Relaxed crystal structures

KPd2Te3 (R-3m), relaxed in r2SCAN+rVV10:
{"group": "R-3m", "cell": {"a": 7.906, "c": 19.399}, "sites": [["K", "6c", 0, 0, 0.2092], ["Pd", "3a", 0, 0, 0], ["Pd", "9e", 0.5, 0, 0], ["Te", "18h", 0.1711, 0.8289, 0.0691]]}

K2PdTe (Cmcm), relaxed in r2SCAN+rVV10:
{"group": "Cmcm", "cell": {"a": 10.106, "b": 7.768, "c": 6.197}, "sites": [["K", "8g", 0.1715, 0.668, 0.25], ["Pd", "4a", 0, 0, 0], ["Te", "4c", 0, 0.2719, 0.25]]}

Pd3Te2 (R32), relaxed in r2SCAN+rVV10:
{"group": "R32", "cell": {"a": 6.766, "c": 7.998}, "sites": [["Pd", "9e", 0.2443, 0, 0.5], ["Te", "6c", 0, 0, 0.2359]]}

K2Pd3Te4 (Fmmm), relaxed in r2SCAN+rVV10:
{"group": "Fmmm", "cell": {"a": 6.461, "b": 12.01, "c": 13.543}, "sites": [["K", "8i", 0, 0, 0.1375], ["Pd", "4b", 0, 0, 0.5], ["Pd", "8e", 0.25, 0.25, 0], ["Te", "16m", 0, 0.339, 0.1313]]}

K2Pd3Te4 (R-3m), relaxed in r2SCAN+rVV10:
{"group": "R-3m", "cell": {"a": 6.647, "c": 22.102}, "sites": [["K", "6c", 0, 0, 0.0875], ["Pd", "9e", 0.5, 0, 0], ["Te", "6c", 0, 0, 0.2522], ["Te", "6c", 0, 0, 0.4144]]}

K6PdTe2 (Immm), relaxed in r2SCAN+rVV10:
{"group": "Immm", "cell": {"a": 5.651, "b": 16.901, "c": 7.998}, "sites": [["K", "4j", 0.5, 0, 0.2391], ["K", "8l", 0, 0.1621, 0.244], ["Pd", "2a", 0, 0, 0], ["Te", "4g", 0, 0.3343, 0]]}

K6PdTe2 (P-62m), relaxed in r2SCAN+rVV10:
{"group": "P-62m", "cell": {"a": 8.858, "c": 4.997}, "sites": [["K", "3f", 0.245, 0, 0], ["K", "3g", 0.5811, 0, 0.5], ["Pd", "1b", 0, 0, 0.5], ["Te", "2c", "1/3", "2/3", 0]]}

K2Te (P-62m), relaxed in r2SCAN+rVV10:
{"group": "P-62m", "cell": {"a": 8.943, "c": 5.18}, "sites": [["K", "3f", 0.255, 0, 0], ["K", "3g", 0.5804, 0, 0.5], ["Te", "1b", 0, 0, 0.5], ["Te", "2c", "1/3", "2/3", 0]]}

K6PdTe2 (P-62m), relaxed in r2SCAN:
{"group": "P-62m", "cell": {"a": 8.936, "c": 5.047}, "sites": [["K", "3f", 0.2458, 0, 0], ["K", "3g", 0.5809, 0, 0.5], ["Pd", "1b", 0, 0, 0.5], ["Te", "2c", "1/3", "2/3", 0]]}

K6PdTe2 (P-6), relaxed in r2SCAN+rVV10:
{"group": "P-6", "cell": {"a": 8.728, "c": 5.186}, "sites": [["K", "3j", 0.2745, 0.0254, 0], ["K", "3k", 0.5781, -0.0032, 0.5], ["Pd", "1e", "2/3", "1/3", 0], ["Te", "1b", 0, 0, 0.5], ["Te", "1c", "1/3", "2/3", 0]]}
